Relaxed point defects in SbIn3Rh4Ir2S4 (P2)

Each is one defect in a periodic cell, named by the atoms that it adds and removes. Nearby atoms may have rearranged, and its site needn't be the most stable one. Unless it was free, the lattice is the bulk crystal's, which may come from another functional.

One interstitial Ir atom (In12Ir9Rh16S16Sb4, charge +2, atomic moments summing to 0.9 μB), relaxed in r2SCAN:
57
Lattice="-6.5023 0 9.1092 3.2623 -5.6418 9.1132 3.2623 5.6418 9.1132" pbc="T T T"
S 0.014 -0.025 2.932
Rh -0.949 1.31 4.547
Rh 1.602 0.036 4.551
In 0.003 -0.061 6.823
S -3.365 0.016 7.43
S 1.711 2.932 7.434
S 1.583 -2.827 7.49
Rh 0.643 1.566 8.933
Rh -1.744 -0.066 9.033
Rh 0.703 -4.165 9.127
Rh 3.244 -3.055 9.059
Ir 1.028 -1.307 9.142
Rh 3.231 2.602 9.135
In -1.63 -2.782 9.168
S -0.136 0.202 10.464
In 1.706 -3.107 11.374
In -3.301 -0.007 11.395
In 1.64 2.831 11.375
Ir 1.278 -0.553 11.893
S 3.453 0.143 12.047
S -1.588 2.793 12.047
S -1.569 -2.774 12.097
Rh -2.275 -4.24 13.693
Rh 0.095 -2.524 13.692
Ir -2.495 -1.424 13.696
Rh 2.337 1.31 13.665
Rh -2.388 1.405 13.72
In -4.775 2.774 13.659
Rh 0.033 2.918 13.724
Ir 2.521 4.15 13.654
Sb 0.015 5.598 13.664
Ir 2.711 -1.529 13.876
Sb -0.128 0.095 13.95
S 1.68 -2.885 15.316
S -3.317 0.01 15.294
S 1.68 2.796 15.309
In -1.609 -2.804 15.934
In 3.307 0.043 15.982
In -1.635 2.859 15.964
S 0.033 0.054 16.659
Sb -3.231 0.025 18.074
Rh -0.747 -4.176 18.192
In 1.57 -2.762 18.183
Ir -0.965 -1.334 18.187
Ir 4.233 -1.313 18.239
Rh 1.646 -0.071 18.24
Sb 6.511 -0.011 18.204
Rh -0.708 1.501 18.228
Ir -0.974 4.31 18.222
S -1.648 -2.822 19.82
S 3.24 -0.001 19.854
S -1.633 2.811 19.853
In 0.055 0.015 20.496
Ir 0.839 -1.405 22.764
Rh -1.531 0.051 22.805
In -1.587 2.792 22.769
S 0.093 0.01 24.419

One interstitial Ir atom (In12Ir9Rh16S16Sb4, charge -2, atomic moments summing to 0.9 μB), relaxed in r2SCAN:
57
Lattice="-6.5023 0 9.1092 3.2623 -5.6418 9.1132 3.2623 5.6418 9.1132" pbc="T T T"
S 0.042 -0.003 2.807
Ir -0.926 -1.306 4.487
In 1.637 -2.81 4.573
Rh 1.683 -0.186 4.855
In -0.031 -0.01 6.831
S 1.49 -2.815 7.43
S -3.304 0.096 7.473
S 1.623 2.841 7.523
Rh -1.627 -0.034 9.019
Ir 0.937 -1.315 9.134
Rh 0.695 1.512 9.124
Sb 3.225 -5.611 9.156
Rh 0.712 -4.154 9.152
Rh -4.047 1.419 9.194
S -0.036 0.052 10.705
In -2.917 -0.342 11.317
In 1.623 -2.767 11.37
In 1.626 2.835 11.371
Ir -4.682 1.417 11.922
S -1.559 -2.849 12.069
S 3.314 -0.011 12.053
S -1.632 2.803 12.083
Rh 2.63 -4.133 13.532
Rh 2.534 1.502 13.577
Rh -2.491 -4.153 13.696
Rh 0.074 -3.06 13.695
Ir -2.202 -1.343 13.714
Ir 2.342 -1.314 13.701
Rh 4.901 0.036 13.714
Rh 0.008 2.605 13.695
Sb 0.041 5.613 13.692
Sb 0.056 0.014 13.786
Rh -2.583 1.511 13.753
In 4.893 -2.607 14.006
S 1.717 -2.892 15.28
S 1.676 2.826 15.259
S -3.119 -0.006 15.379
In 3.259 0.069 15.948
In -1.582 2.819 15.947
In -1.539 -2.89 15.966
S 0.009 0.072 16.574
Rh -3.274 -2.986 18.021
In 1.628 2.855 18.137
Ir -0.936 4.295 18.14
Ir -0.899 -1.34 18.166
Ir 4.185 -1.307 18.23
Sb -3.259 0.004 18.16
Rh 1.639 -0.031 18.179
Rh -0.7 1.473 18.25
Rh -3.242 2.601 18.202
In 1.57 -2.787 18.27
S -1.936 -2.509 19.803
S 3.205 0.014 19.839
S -1.629 2.859 19.831
In 0.034 0.013 20.504
Ir 0.978 -1.317 22.797
S 0.039 0.043 24.417

One interstitial In atom (In13Ir8Rh16S16Sb4, charge +1), loosely relaxed in r2SCAN:
57
Lattice="-6.5023 0 9.1092 3.2623 -5.6418 9.1132 3.2623 5.6418 9.1132" pbc="T T T"
S -0.014 0.017 2.928
Ir -0.964 -1.31 4.548
In 1.629 -2.786 4.62
Sb -3.256 -0.015 4.647
In 0.014 0.008 6.802
S -3.249 -0.019 7.402
S 1.645 -2.855 7.497
S 1.601 2.861 7.541
Rh -1.628 -0.087 9.005
Sb 3.202 0.034 8.977
Rh -3.988 1.385 8.967
Ir 0.951 -1.303 9.065
Rh 0.657 1.518 9.118
Rh 3.242 2.604 9.09
Rh 0.715 -4.142 9.155
Rh 3.234 -3.017 9.153
S -0.044 0.021 10.686
In -2.868 -0.822 11.251
In 1.581 -2.766 11.406
In 1.641 2.813 11.396
In -4.052 1.596 11.549
S -1.537 -2.931 12.096
S 3.237 0.086 12.068
S -1.581 2.865 12.091
Rh -4.864 -0.062 13.635
Rh -2.523 -4.162 13.744
Rh 2.601 -4.131 13.652
Rh 0.067 -3.054 13.73
Ir 2.3 -1.269 13.698
Rh 4.872 0.008 13.689
Rh -2.549 1.523 13.739
Rh 2.551 1.532 13.675
Rh 0.004 2.594 13.722
Ir -2.243 -1.351 13.753
Sb 0.011 0.002 13.795
In 4.843 -2.654 14.04
S 1.697 -2.826 15.304
S -3.279 0.009 15.262
S 1.645 2.844 15.301
In -1.624 2.817 15.939
In -1.598 -2.861 15.992
In 3.266 0.069 15.976
S 0.046 -0.016 16.611
In 1.65 2.809 18.03
Ir -0.951 4.26 18.114
In 1.547 -2.791 18.229
Ir -1.004 -1.319 18.188
Rh 1.643 -0.073 18.241
Rh -0.704 1.463 18.172
Sb -3.213 -5.611 18.257
Ir 4.246 -1.286 18.273
S -1.627 2.776 19.805
S 3.243 0.033 19.864
S -2.095 -2.148 20.044
In 0.047 0.05 20.51
Ir 0.966 -1.298 22.815
S -0.027 0.035 24.427

One interstitial In atom (In13Ir8Rh16S16Sb4, charge +3), loosely relaxed in r2SCAN:
57
Lattice="-6.5023 0 9.1092 3.2623 -5.6418 9.1132 3.2623 5.6418 9.1132" pbc="T T T"
S 0.01 0.027 2.923
In 1.629 -2.77 4.602
Rh 1.604 -0.058 4.566
Sb -3.228 0.008 4.651
In 1.552 2.782 4.878
In 0.004 -0.003 6.847
S 1.51 -2.845 7.484
S -3.211 -0.032 7.476
S 1.569 2.78 7.558
Rh 3.157 -3.097 9.028
Ir 0.933 -1.344 9.144
Rh -1.651 -0.059 9.133
Sb 3.202 -0.032 9.12
Rh 3.216 2.601 9.113
Sb 3.216 5.583 9.087
Rh 0.686 1.455 9.192
S -0.052 -0.027 10.768
In 1.61 -2.813 11.404
In -3.275 0.001 11.397
In 1.625 2.821 11.409
S -1.44 -2.59 12.137
S 3.272 0.013 12.071
S -1.567 2.807 12.075
Rh 2.517 -4.175 13.636
Ir 2.316 4.311 13.638
Rh -2.499 -4.121 13.728
Ir 2.31 -1.332 13.684
Rh 4.891 -0.079 13.732
Sb 0.007 -0.018 13.75
Rh -2.559 1.509 13.708
Rh 2.57 1.472 13.659
Rh 0.036 2.568 13.717
Rh 0.044 -3.008 13.812
Ir -2.315 -1.269 13.769
Ir -2.228 4.326 13.788
S 1.717 -2.847 15.332
S -3.323 0.071 15.316
S 1.675 2.807 15.258
In -1.639 2.819 15.946
In -1.658 -2.822 15.953
In 3.247 -0.004 15.969
S -0.014 -0.074 16.623
In 1.619 2.908 17.938
Rh -0.75 -4.224 18.105
Rh -0.777 1.455 18.073
In 1.595 -2.84 18.202
Ir -1.025 -1.409 18.185
Ir 4.183 -1.341 18.249
Rh 1.588 -0.105 18.221
Ir -0.961 4.292 18.193
Rh 3.9 1.467 18.254
S -1.79 -3.109 19.779
S -1.653 2.808 19.819
S 3.216 -0.013 19.87
In 0.539 1.207 20.278
In -0.507 -1.244 20.757
S 0.014 0.054 24.402

One interstitial In atom (In13Ir8Rh16S16Sb4, charge -1), loosely relaxed in r2SCAN:
57
Lattice="-6.5023 0 9.1092 3.2623 -5.6418 9.1132 3.2623 5.6418 9.1132" pbc="T T T"
S 0.028 0.009 2.923
Rh 1.607 -0.058 4.553
Sb -3.193 -0.018 4.771
In -0.032 0.012 6.81
S 1.591 -2.841 7.465
S -3.246 -0.005 7.459
S 1.622 2.774 7.46
Sb 3.126 -0.05 8.754
Rh 0.734 -4.165 9.104
Rh 3.231 -3.035 9.078
In -1.622 -2.792 9.072
Ir 0.848 -1.351 9.056
Rh -1.653 -0.057 9.082
Rh 0.672 1.465 9.1
Ir 1.005 4.272 9.073
S -0.076 0.008 10.7
In 1.63 -2.869 11.365
In -3.218 0.003 11.374
In 1.606 2.868 11.372
S 2.431 0.083 11.809
S -1.569 -2.814 12.08
S -1.595 2.856 12.084
Rh 2.58 -4.161 13.624
Rh 2.551 1.479 13.599
Rh 0.049 -3.053 13.705
In 4.859 -2.706 13.674
Ir -2.311 -1.315 13.681
Ir 2.255 -1.3 13.651
Rh -2.575 1.533 13.678
Rh 0.013 2.598 13.74
In 4.883 2.829 13.654
Ir -2.259 4.347 13.734
Ir 2.351 4.287 13.653
Rh -2.507 -4.113 13.795
Sb -0.054 0.001 13.846
Rh 4.939 -0.018 13.861
S -3.263 0.038 15.235
S 1.701 -2.836 15.281
S 1.711 2.783 15.29
In -1.598 -2.821 15.945
In 3.299 -0.006 15.912
In -1.588 2.788 15.965
S 0.004 0.032 16.607
Ir -0.93 -1.39 18.13
Rh 1.734 -0.112 18.114
Rh -0.723 -4.206 18.167
In 1.614 -2.807 18.208
Rh -3.243 2.564 18.158
Ir -0.923 4.271 18.176
Rh -0.654 1.437 18.311
S -1.639 -2.885 19.796
S 3.375 0.001 19.83
S -1.657 2.838 19.827
In -1.745 -0.14 20.412
In 0.903 0.253 20.564
S 0.072 0.033 24.49
Sb 0.041 -0.025 27.222

One interstitial Sb atom (In12Ir8Rh16S16Sb5, charge +1), loosely relaxed in r2SCAN:
57
Lattice="-6.5023 0 9.1092 3.2623 -5.6418 9.1132 3.2623 5.6418 9.1132" pbc="T T T"
S -0.009 0.063 2.909
Rh 1.59 -0.057 4.539
Sb -3.241 -0.009 4.615
In 0.066 -0.011 6.789
S -2.916 -0.764 7.217
S 1.54 -2.807 7.505
S 1.676 2.841 7.452
Rh -1.611 -0.021 9.048
Rh 0.781 1.445 9.047
Rh 3.23 -2.99 9.096
Rh 0.741 -4.19 9.165
In -1.599 -2.8 9.168
Ir 0.874 -1.351 9.166
Sb 3.187 -0.02 9.265
Sb 3.162 5.634 9.256
Rh -3.037 2.152 10.629
S -0.073 0.106 10.701
In 1.615 2.832 11.334
In 1.52 -2.812 11.414
In -3.34 -0.307 11.363
S -1.629 -2.862 12.049
S 3.305 -0.065 11.998
S -1.536 3.021 12.072
Rh 2.483 1.453 13.47
Rh -2.616 1.558 13.487
Ir -2.295 -1.268 13.6
Ir 2.274 -1.343 13.635
Sb -0.002 0.008 13.603
Ir 2.338 4.266 13.577
Rh 2.503 -4.182 13.655
Rh -2.572 -4.122 13.718
Rh -0.038 -3.043 13.693
In 4.826 -2.729 13.699
Rh 4.858 -0.009 13.696
Rh 0.02 2.58 13.698
In 4.835 2.845 13.657
S -3.258 0.127 15.184
S 1.759 2.738 15.204
S 1.598 -2.827 15.26
In -1.901 -2.503 15.891
In 3.25 0.065 15.895
In -1.709 2.727 15.876
S -0.034 0.018 16.569
Sb -0.699 -4.416 17.574
In 1.868 -2.68 17.891
Rh 1.622 -0.011 18.118
Ir -0.997 -1.27 18.246
Ir 4.21 -1.335 18.224
Rh -0.668 1.519 18.159
Rh -3.222 2.569 18.189
Ir -0.979 4.278 18.188
S 3.177 -0.016 19.826
S -1.636 2.777 19.811
S -1.815 -2.587 19.949
In 0.012 0.069 20.509
Ir 0.982 -1.251 22.838
S -0.038 0.073 24.444

One interstitial Sb atom (In12Ir8Rh16S16Sb5, charge +3), loosely relaxed in r2SCAN:
57
Lattice="-6.5023 0 9.1092 3.2623 -5.6418 9.1132 3.2623 5.6418 9.1132" pbc="T T T"
S -0.086 0.038 2.903
In 1.652 -2.761 4.617
Ir -0.928 -1.3 4.57
Sb -3.224 0.011 4.681
In 0.034 0.016 6.809
S -3.203 -0.049 7.437
S 1.707 -2.842 7.508
S 1.598 2.84 7.546
Rh -1.614 -0.124 9.047
Rh -3.955 1.379 8.958
Rh 0.76 -4.143 9.148
Ir 0.986 -1.296 9.061
Rh 0.659 1.504 9.129
Rh 3.239 2.604 9.085
Rh 3.279 -2.997 9.195
S -0.022 0.004 10.701
In -2.884 -0.974 11.245
In 1.581 -2.769 11.417
In 1.657 2.82 11.395
Sb -3.966 1.582 11.486
S -1.482 -2.956 12.114
S 3.27 0.104 12.076
S -1.518 2.963 12.069
Rh -4.813 0.023 13.452
Rh -2.564 1.567 13.631
Rh 2.614 -4.128 13.678
Ir 2.328 -1.262 13.69
Sb 0.042 0.004 13.73
Rh 4.897 0.025 13.699
Rh 2.574 1.543 13.681
Rh 0.02 2.598 13.72
Rh -2.502 -4.148 13.765
Rh 0.095 -3.04 13.77
Ir -2.22 -1.346 13.75
In 4.842 -2.62 14.069
S -3.283 0.053 15.185
S 1.734 -2.8 15.317
S 1.661 2.841 15.3
In -1.621 2.801 15.926
In -1.594 -2.818 16.002
In 3.278 0.083 15.976
S 0.06 -0.008 16.608
In 1.681 2.788 18.006
Sb -3.274 0.042 18.11
Ir -0.969 4.26 18.104
Sb -3.233 -5.616 18.22
In 1.584 -2.761 18.174
Ir -0.967 -1.315 18.2
Rh 1.657 -0.046 18.238
Rh -0.695 1.469 18.17
Ir 4.231 -1.298 18.265
S -1.638 2.766 19.805
S 3.262 0.046 19.861
S -2.049 -2.126 20.07
In 0.081 0.102 20.515
Ir 1.005 -1.258 22.827
S -0.013 0.048 24.44

One interstitial Sb atom (In12Ir8Rh16S16Sb5, charge +5), relaxed in r2SCAN:
57
Lattice="-6.5023 0 9.1092 3.2623 -5.6418 9.1132 3.2623 5.6418 9.1132" pbc="T T T"
S 0.016 -0.003 2.949
Rh 1.618 0.012 4.587
Sb -3.095 0.08 4.709
In 1.401 2.739 5.049
In 0.049 0.004 6.881
S 1.426 -2.778 7.426
S -3.152 -0.012 7.47
S 1.587 2.799 7.571
Rh 3.115 -3.08 8.86
Rh 3.244 2.624 9.103
Ir 0.964 -1.321 9.172
Rh -1.629 -0.044 9.151
Rh 0.706 1.488 9.204
Sb 3.24 -0.012 9.275
S -0.024 0.003 10.773
In -3.287 -0.025 11.338
In 1.546 -2.837 11.39
In 1.747 2.863 11.406
S -1.568 -2.699 12.092
S 3.293 0.016 12.061
S -1.19 2.975 12.052
Rh -2.589 1.694 13.443
Sb 0.03 -0.039 13.62
Rh 2.438 -4.227 13.657
Rh 0.002 -2.917 13.742
In -4.839 -2.733 13.723
Ir 2.345 -1.345 13.662
Ir -2.307 -1.206 13.678
Rh 2.629 1.442 13.694
Ir 2.387 4.257 13.686
Rh -2.487 -4.082 13.766
Rh 0.131 2.504 13.819
Ir -2.01 4.421 13.789
S -3.195 0.24 15.202
S 1.644 -2.811 15.319
S 1.764 2.765 15.337
In -1.576 2.758 15.929
In -1.627 -2.689 15.952
In 3.182 -0.026 15.963
S -0.038 -0.148 16.711
Rh -0.807 -4.258 18.085
Rh -0.786 1.412 18.142
In 1.583 2.879 18.129
Ir -0.922 4.273 18.135
In 1.602 -2.844 18.158
Ir 4.198 -1.281 18.219
Rh 3.896 1.502 18.216
Rh 1.593 -0.075 18.276
Ir -0.995 -1.463 18.39
S -2.037 -3.271 19.722
S -1.637 2.851 19.803
S 3.257 0.038 19.857
In 0.236 0.837 20.447
Sb -0.412 -1.913 20.974
Rh -1.473 -0.188 22.627
S 0.025 0.017 24.361
Sb 0.002 -0.065 27.08

One interstitial Sb atom (In12Ir8Rh16S16Sb5, charge -1), loosely relaxed in r2SCAN:
57
Lattice="-6.5023 0 9.1092 3.2623 -5.6418 9.1132 3.2623 5.6418 9.1132" pbc="T T T"
S 0.001 0.051 2.895
Rh 1.598 -0.051 4.544
Sb -3.239 -0.006 4.613
In 0.046 -0.034 6.785
S -2.919 -0.716 7.223
S 1.652 2.833 7.444
S 1.587 -2.824 7.498
Rh 3.236 -3.004 9.123
In -1.593 -2.79 9.098
Ir 0.878 -1.344 9.134
Rh -1.638 -0.005 9.055
Rh 0.758 1.453 9.054
Rh 0.743 -4.192 9.151
Sb 3.172 -0.003 9.248
Sb 3.157 5.614 9.244
S -0.061 0.082 10.701
Rh -3.067 2.095 10.71
In 1.587 2.826 11.34
In 1.54 -2.8 11.396
In -3.344 -0.347 11.376
S -1.626 -2.861 12.044
S 3.308 -0.068 12.005
S -1.475 3.042 12.024
Rh 2.49 1.451 13.486
Rh 2.513 -4.177 13.634
Ir -2.301 -1.281 13.615
Ir 2.295 -1.344 13.647
Sb 0 0.007 13.608
Rh -2.614 1.564 13.551
Ir 2.331 4.269 13.558
Rh -2.567 -4.123 13.718
Rh -0.023 -3.031 13.683
In 4.839 -2.738 13.683
Rh 4.877 -0.017 13.696
Rh -0.003 2.559 13.719
In 4.833 2.845 13.681
S -3.263 0.121 15.19
S 1.745 2.747 15.212
S 1.609 -2.843 15.263
In -1.83 -2.523 15.888
In 3.251 0.065 15.893
In -1.689 2.727 15.88
S -0.034 0.05 16.56
Sb -0.747 -4.372 17.644
In 1.81 -2.685 17.944
Rh 1.614 -0.016 18.123
Ir 4.181 -1.339 18.203
Ir -1.037 -1.237 18.195
Rh -0.66 1.531 18.172
Rh -3.239 2.607 18.177
Ir -0.983 4.279 18.17
S 3.177 -0.011 19.814
S -1.643 2.79 19.807
S -1.804 -2.556 19.948
In 0.01 0.047 20.5
Ir 1.004 -1.264 22.821
S -0.007 0.053 24.444

One interstitial Sb atom (In12Ir8Rh16S16Sb5, charge +2, atomic moments summing to 1 μB), loosely relaxed in r2SCAN:
57
Lattice="-6.5023 0 9.1092 3.2623 -5.6418 9.1132 3.2623 5.6418 9.1132" pbc="T T T"
S -0.074 0.045 2.906
In 1.645 -2.76 4.624
Ir -0.921 -1.292 4.565
Sb -3.228 -0.005 4.685
In 0.045 0.01 6.807
S -3.203 -0.048 7.429
S 1.7 -2.845 7.507
S 1.594 2.843 7.546
Rh -1.601 -0.111 9.042
Rh -3.928 1.397 8.956
Ir 0.991 -1.302 9.067
Rh 0.673 1.503 9.134
Rh 3.243 2.609 9.078
Rh 0.759 -4.143 9.15
Rh 3.281 -3.006 9.18
S -0.015 0.004 10.706
In -2.866 -0.952 11.248
In 1.585 -2.772 11.417
In 1.659 2.827 11.399
Sb -3.996 1.571 11.483
S -1.488 -2.957 12.115
S 3.269 0.103 12.078
S -1.509 2.964 12.068
Rh -4.838 -0.002 13.493
Rh -2.588 1.576 13.609
Rh 2.609 -4.125 13.677
Ir 2.319 -1.259 13.692
Sb 0.03 0.01 13.738
Rh 4.889 0.021 13.706
Rh 2.572 1.543 13.681
Rh 0.029 2.593 13.729
Rh -2.513 -4.151 13.763
Rh 0.091 -3.055 13.766
Ir -2.222 -1.348 13.753
In 4.837 -2.625 14.062
S -3.251 0.064 15.203
S 1.726 -2.798 15.32
S 1.669 2.847 15.302
In -1.614 2.794 15.919
In -1.587 -2.827 16
In 3.273 0.085 15.976
S 0.051 -0.008 16.602
In 1.682 2.797 18.008
Sb -3.272 0.044 18.068
Ir -0.953 4.258 18.107
Sb -3.227 -5.623 18.204
In 1.596 -2.757 18.198
Ir -0.97 -1.311 18.202
Rh 1.655 -0.039 18.233
Rh -0.691 1.47 18.172
Ir 4.218 -1.297 18.264
S -1.636 2.771 19.804
S 3.255 0.047 19.862
S -2.061 -2.126 20.059
In 0.076 0.092 20.516
Ir 0.996 -1.263 22.826
S -0.014 0.043 24.442

One interstitial Sb atom (In12Ir8Rh16S16Sb5, charge +4, atomic moments summing to 0.9 μB), relaxed in r2SCAN:
57
Lattice="-6.5023 0 9.1092 3.2623 -5.6418 9.1132 3.2623 5.6418 9.1132" pbc="T T T"
S 0.012 0.001 2.941
Rh 1.621 0.005 4.577
Sb -3.095 0.072 4.714
In 1.431 2.737 5.023
In 0.043 0.004 6.873
S 1.433 -2.783 7.439
S -3.164 0.002 7.47
S 1.589 2.79 7.566
Rh 3.111 -3.068 8.886
Rh -1.627 -0.05 9.14
Rh 3.233 2.624 9.117
Ir 0.955 -1.309 9.162
Sb 3.234 -0.01 9.245
Rh 0.691 1.493 9.205
S -0.035 0.006 10.775
In -3.28 -0.008 11.343
In 1.552 -2.834 11.385
In 1.73 2.857 11.411
S -1.571 -2.703 12.093
S 3.293 0.012 12.057
S -1.195 2.967 12.081
Rh -2.542 1.656 13.492
Sb 0.025 -0.04 13.646
Rh 2.449 -4.222 13.655
Rh 0.008 -2.927 13.732
In -4.833 -2.746 13.72
Ir 2.345 -1.346 13.661
Ir -2.312 -1.225 13.692
Rh 2.643 1.446 13.698
Ir 2.391 4.26 13.681
Rh -2.476 -4.102 13.763
Rh 0.143 2.507 13.843
Ir -2.003 4.395 13.822
S -3.214 0.213 15.221
S 1.645 -2.813 15.314
S 1.786 2.769 15.343
In -1.642 -2.711 15.945
In -1.577 2.769 15.946
In 3.193 -0.016 15.961
S -0.031 -0.115 16.691
Rh -0.8 -4.234 18.093
Rh -0.788 1.433 18.133
In 1.582 2.88 18.128
Ir -0.933 4.292 18.144
In 1.592 -2.83 18.152
Ir 4.186 -1.289 18.202
Rh 3.894 1.505 18.228
Ir -1.026 -1.44 18.299
Rh 1.585 -0.071 18.272
S -2.03 -3.273 19.749
S -1.636 2.858 19.806
S 3.248 0.025 19.854
In 0.225 0.838 20.441
Sb -0.382 -1.903 20.933
Rh -1.468 -0.21 22.609
S 0.015 0.014 24.365
Sb -0.012 -0.049 27.096

One interstitial S atom (In12Ir8Rh16S17Sb4, charge +2), loosely relaxed in r2SCAN:
57
Lattice="-6.5023 0 9.1092 3.2623 -5.6418 9.1132 3.2623 5.6418 9.1132" pbc="T T T"
S 0.063 -0.08 2.911
In 1.652 -2.75 4.624
Ir -0.964 -1.224 4.569
Rh 1.631 -0.008 4.554
Sb -3.293 0 4.682
In 0.018 0.011 6.817
S 1.614 -2.816 7.461
S -3.277 0.044 7.471
S 1.679 2.823 7.545
Rh 3.149 -3.107 9.11
Ir 0.914 -1.325 9.074
Rh -1.641 -0.031 9.08
Rh 0.738 1.467 9.113
Sb 3.242 -0.027 9.212
Rh 3.271 2.612 9.194
S -0.052 0.033 10.71
In 0.928 -2.801 11.315
S 3.604 -2.753 11.326
In -3.189 -0.045 11.398
In 1.587 2.852 11.403
S -1.7 -2.797 12.127
S 3.216 0.103 12.114
S -1.56 2.836 12.088
Rh 2.736 -3.877 13.177
Ir 2.233 -1.204 13.748
Rh 4.851 -0.039 13.689
Rh -2.457 1.472 13.727
Rh 2.593 1.61 13.658
Rh 0.053 2.639 13.715
Ir -2.283 4.314 13.711
Rh -2.531 -4.172 13.752
Rh 0.005 -3.018 13.75
Ir -2.349 -1.324 13.772
Sb -0.051 0.032 13.845
In -4.725 2.914 13.982
S 1.785 -2.959 15.162
S -3.304 0.069 15.336
S 1.663 2.891 15.314
In 3.217 0.028 15.949
In -1.683 -2.816 16.006
In -1.6 2.842 15.977
S -0.037 0.038 16.603
In 1.691 -2.798 18.096
In 1.584 2.875 18.089
Rh -0.702 -4.141 18.194
Ir -0.927 -1.353 18.205
Ir 4.219 -1.312 18.239
Rh 1.598 -0.086 18.182
Rh -0.718 1.485 18.219
Rh 3.91 1.479 18.156
Ir -0.943 4.318 18.203
Sb -3.246 5.611 18.186
S 3.195 0.027 19.805
S -1.567 2.828 19.863
S -0.858 -2.805 19.974
In 0.031 0.082 20.528
S -0.035 0.004 24.427

One interstitial S atom (In12Ir8Rh16S17Sb4, charge +4), loosely relaxed in r2SCAN:
57
Lattice="-6.5023 0 9.1092 3.2623 -5.6418 9.1132 3.2623 5.6418 9.1132" pbc="T T T"
S -0.089 -0.371 2.934
Rh -0.612 1.415 4.311
Rh 1.525 -0.312 4.687
In -0.059 -0.089 6.878
S 1.616 -2.8 7.485
S -3.232 0.057 7.472
S 1.61 2.815 7.614
Rh 0.718 -4.142 9.114
In -1.627 -2.773 9.097
Ir -4.226 -1.284 9.068
Rh -1.625 -0.051 9.091
Sb 3.249 0.007 9.103
Rh 3.273 2.614 9.143
Ir 0.968 -1.325 9.151
Rh 0.698 1.468 9.171
S -0.032 -0.007 10.737
In 1.655 -2.799 11.344
In -3.091 -0.161 11.315
In 1.546 2.796 11.384
S 3.29 0.012 12.046
S -1.596 -2.81 12.071
S -1.72 2.856 12.061
S -4.977 1.586 12.507
Rh -2.766 1.517 13.598
Rh 2.431 1.468 13.577
Rh -2.454 -4.128 13.718
Rh 0.075 -2.991 13.66
Ir -2.281 -1.305 13.684
Ir 2.364 -1.341 13.689
Sb 0.02 -0.067 13.652
Rh 4.875 0.113 13.682
Rh -0.138 2.515 13.693
In 4.868 2.746 13.677
Sb -0.039 -5.612 13.766
Ir 2.131 4.226 13.756
In 4.934 -2.374 14.297
S 1.772 -2.958 15.219
S -3.29 0.02 15.305
S 1.496 2.68 15.31
In -1.566 -2.771 15.944
In 3.205 0.097 15.972
In -1.63 2.849 15.96
S 0.081 0.112 16.539
Rh -0.658 -4.085 18.14
Ir -0.915 -1.219 18.123
Rh -3.226 -3.014 18.188
In 1.652 -2.743 18.223
Rh 1.629 -0.027 18.234
Rh -0.702 1.52 18.173
Ir 4.208 -1.293 18.286
S -1.56 -2.706 19.677
S -1.58 2.833 19.82
S 3.227 0.072 19.86
In 0.033 0.063 20.498
Ir 0.964 -1.285 22.83
S 0.006 0.095 24.434
Sb 0.004 0.02 27.255

One interstitial S atom (In12Ir8Rh16S17Sb4, charge +1, atomic moments summing to 0.9 μB), loosely relaxed in r2SCAN:
57
Lattice="-6.5023 0 9.1092 3.2623 -5.6418 9.1132 3.2623 5.6418 9.1132" pbc="T T T"
S 0.074 -0.127 2.892
In 1.642 -2.744 4.62
Ir -0.962 -1.243 4.58
Rh 1.626 0.012 4.573
Sb -3.287 -0.002 4.693
In 0.018 0.021 6.813
S 1.61 -2.808 7.457
S -3.28 0.05 7.472
S 1.669 2.824 7.545
Rh 3.149 -3.108 9.101
Ir 0.912 -1.325 9.077
Rh -1.639 -0.031 9.077
Rh 0.734 1.47 9.117
Sb 3.25 5.613 9.095
Sb 3.245 -0.033 9.202
Rh 3.271 2.6 9.181
S -0.055 0.036 10.711
In 0.943 -2.795 11.321
S 3.614 -2.78 11.315
In -3.195 -0.037 11.403
In 1.592 2.852 11.402
S -1.698 -2.799 12.128
S 3.227 0.079 12.105
S -1.564 2.843 12.092
Rh 2.732 -3.892 13.168
Rh 2.59 1.585 13.647
Ir 2.236 -1.225 13.74
Rh 4.853 -0.053 13.695
Rh -2.459 1.479 13.73
Rh 0.052 2.644 13.714
Ir -2.285 4.321 13.718
Rh -2.541 -4.165 13.754
Rh 0.003 -3.027 13.751
Ir -2.347 -1.324 13.764
Sb -0.043 0.027 13.839
In -4.736 2.907 13.981
S 1.782 -2.967 15.166
S -3.289 0.068 15.345
S 1.668 2.868 15.312
In 3.217 0.019 15.942
In -1.68 -2.812 16.004
In -1.605 2.838 15.98
S -0.046 0.062 16.604
In 1.691 -2.788 18.077
In 1.585 2.88 18.093
Rh -0.693 -4.13 18.194
Ir -0.915 -1.34 18.203
Ir 4.208 -1.305 18.238
Rh 1.6 -0.072 18.178
Rh -0.709 1.492 18.245
Rh 3.908 1.484 18.153
Ir -0.944 4.321 18.202
S 3.196 0.036 19.805
S -1.593 2.854 19.872
S -0.85 -2.787 19.973
In 0.035 0.096 20.537
S -0.036 0.009 24.435
